Relaxed crystal structures

CuRh2Se4 (Fd-3m), relaxed in r2SCAN:
{"group": "Fd-3m", "origin": 2, "cell": {"a": 10.302}, "sites": [["Cu", "8a", 0.125, 0.125, 0.125], ["Rh", "16d", 0.5, 0.5, 0.5], ["Se", "32e", 0.259, 0.259, 0.259]]}

InTa2Se4 (P-6m2), relaxed in r2SCAN:
{"group": "P-6m2", "cell": {"a": 3.479, "c": 15.816}, "sites": [["In", "1a", 0, 0, 0], ["Ta", "2g", 0, 0, 0.2713], ["Se", "2h", "1/3", "2/3", 0.166], ["Se", "2h", "1/3", "2/3", 0.3746]]}

Cu2PSe4 (I-42m), relaxed in r2SCAN:
{"group": "I-42m", "cell": {"a": 5.712, "c": 9.675}, "sites": [["Cu", "4d", 0, 0.5, 0.25], ["P", "2a", 0, 0, 0], ["Se", "8i", 0.2367, 0.2367, 0.1202]]}

Ag2PSe4 (I-42m), relaxed in r2SCAN:
{"group": "I-42m", "cell": {"a": 6.765, "c": 8.294}, "sites": [["Ag", "4d", 0, 0.5, 0.25], ["P", "2a", 0, 0, 0], ["Se", "8i", 0.2004, 0.2004, 0.1321]]}

CuIn2Se4 (I-4), relaxed in r2SCAN:
{"group": "I-4", "cell": {"a": 5.642, "c": 11.601}, "sites": [["Cu", "2a", 0, 0, 0], ["In", "2b", 0, 0, 0.5], ["In", "2c", 0, 0.5, 0.25], ["Se", "8g", 0.2089, 0.2582, 0.8713]]}
